Relaxed structures: I41/amd WB(001) on P63/mmc Ta2AlC(0001)

5 cells of WB(001) on 6 of Ta2AlC(0001), with [010] along [11-20]; the film is strained by +2.1% and −1.8% in the plane and +0.0% along its normal. The learned potential PET-MAD placed the film on the substrate, for up to three pairs of terminations. DFT then relaxed up to 6 Å on each side of the interface, with the rest of the substrate held and the rest of the film rigid, and the same atoms of each slab alone.

The interface (12 Al, 30 B, 12 C, 24 Ta and 30 W atoms), relaxed in r2SCAN+rVV10:
108
Lattice="3.0678 0 0 0 15.941 0 0 0 38.4" pbc="T T F"
Al 0 1.766 6.728
Al 1.534 4.423 6.728
Al 0 7.079 6.728
Al 1.534 9.736 6.728
Al 0 12.393 6.728
Al 1.534 15.05 6.728
Ta 1.532 0.887 8.954
Ta 3.066 3.543 8.954
Ta 1.532 6.2 8.954
Ta 3.066 8.857 8.954
Ta 1.532 11.514 8.954
Ta 3.066 14.171 8.954
C 0.001 0 10.206
C 1.535 2.657 10.206
C 0.001 5.314 10.206
C 1.535 7.97 10.206
C 0.001 10.627 10.206
C 1.535 13.284 10.206
Ta 0 1.771 11.474
Ta 1.534 4.428 11.474
Ta 0 7.085 11.474
Ta 1.534 9.742 11.474
Ta 0 12.399 11.474
Ta 1.534 15.055 11.474
Al 1.534 0.886 13.693
Al 0 3.542 13.693
Al 1.534 6.199 13.693
Al 0 8.856 13.693
Al 1.534 11.513 13.693
Al 0 14.17 13.693
Ta 0.001 7.066 15.871
Ta 1.535 9.749 15.856
Ta 0.001 12.421 15.927
Ta 0.002 1.786 15.988
Ta 1.536 4.435 15.955
Ta 1.535 15.061 15.984
C 1.536 8 17.065
C 0.001 10.621 17.066
C 1.536 2.695 17.233
C 0.002 5.335 17.224
C 1.536 13.258 17.212
C 0.002 15.904 17.254
Ta 1.536 6.354 18.401
Ta 0.002 8.861 18.357
Ta 1.536 11.379 18.392
Ta 1.537 0.904 18.492
Ta 0.003 3.576 18.526
Ta 0.002 14.093 18.502
B 0.003 7.199 20.166
B 0.004 10.565 20.208
B 0.004 0.932 20.332
B 0.004 4.026 20.719
B 0.004 13.721 20.708
W 1.537 8.876 20.787
W 1.538 5.555 20.945
W 1.538 15.27 20.942
W 1.538 2.483 20.991
W 1.538 12.189 20.955
W 0.004 7.293 22.641
W 0.004 10.468 22.655
W 0.004 0.895 22.758
W 0.004 4.078 22.896
W 0.004 13.682 22.884
B 1.538 5.711 23.441
B 1.538 8.877 23.381
B 1.538 12.047 23.444
B 1.538 2.485 23.491
B 1.538 15.263 23.491
B 1.538 7.302 24.418
B 1.538 10.453 24.427
B 1.538 0.905 24.497
B 1.538 4.097 24.592
B 1.538 13.656 24.584
W 0.004 2.46 25.233
W 0.004 5.744 25.199
W 0.005 8.874 25.156
W 0.005 12.015 25.202
W 0.004 15.291 25.235
W 1.538 0.907 26.979
W 1.538 4.095 26.979
W 1.538 7.283 26.979
W 1.538 10.471 26.979
W 1.538 13.659 26.979
B 0.005 2.501 27.682
B 0.005 5.689 27.682
B 0.005 8.877 27.682
B 0.005 12.065 27.682
B 0.005 15.253 27.682
B 1.538 2.5 28.762
B 1.538 5.688 28.762
B 1.538 8.877 28.762
B 1.538 12.065 28.762
B 1.538 15.253 28.762
W 0.006 0.905 29.392
W 0.006 4.093 29.392
W 0.006 7.281 29.392
W 0.006 10.469 29.392
W 0.006 13.658 29.392
W 1.541 2.499 31.212
W 1.541 5.688 31.212
W 1.541 8.876 31.212
W 1.541 12.064 31.212
W 1.541 15.252 31.212
B 0.006 0.906 31.696
B 0.006 4.094 31.696
B 0.006 7.282 31.696
B 0.006 10.471 31.696
B 0.006 13.659 31.696

The strained slab of I41/amd WB(001) alone (30 B and 30 W atoms), relaxed in r2SCAN+rVV10:
60
Lattice="3.0678 0 0 0 15.941 0 0 0 25.6" pbc="T T F"
B 0.012 0.923 7.217
B 0.012 4.111 7.217
B 0.012 7.299 7.217
B 0.012 10.488 7.217
B 0.012 13.676 7.217
W 1.546 2.517 7.674
W 1.546 5.705 7.674
W 1.546 8.893 7.674
W 1.546 12.082 7.674
W 1.546 15.27 7.674
W 0.012 0.923 9.496
W 0.012 4.111 9.497
W 0.012 7.299 9.496
W 0.012 10.488 9.497
W 0.012 13.675 9.497
B 1.546 2.517 10.15
B 1.546 5.705 10.15
B 1.546 8.893 10.15
B 1.546 12.082 10.15
B 1.546 15.27 10.15
B 1.546 0.923 11.225
B 1.546 4.111 11.225
B 1.546 7.299 11.225
B 1.546 10.487 11.225
B 1.546 13.676 11.225
W 0.012 2.517 11.913
W 0.012 5.705 11.913
W 0.012 8.893 11.913
W 0.012 12.082 11.913
W 0.012 15.27 11.913
W 1.546 0.923 13.684
W 1.546 4.111 13.684
W 1.546 7.299 13.684
W 1.546 10.487 13.684
W 1.546 13.676 13.684
B 0.013 2.517 14.386
B 0.013 5.705 14.386
B 0.013 8.893 14.386
B 0.013 12.081 14.386
B 0.013 15.269 14.386
B 1.546 2.516 15.467
B 1.546 5.704 15.467
B 1.546 8.893 15.467
B 1.546 12.081 15.467
B 1.546 15.269 15.467
W 0.013 0.921 16.096
W 0.013 4.109 16.096
W 0.013 7.297 16.096
W 0.013 10.486 16.096
W 0.013 13.674 16.096
W 1.548 2.516 17.917
W 1.548 5.704 17.917
W 1.548 8.892 17.917
W 1.548 12.08 17.917
W 1.548 15.268 17.917
B 0.014 0.922 18.401
B 0.014 4.11 18.401
B 0.014 7.299 18.401
B 0.014 10.487 18.401
B 0.014 13.675 18.401
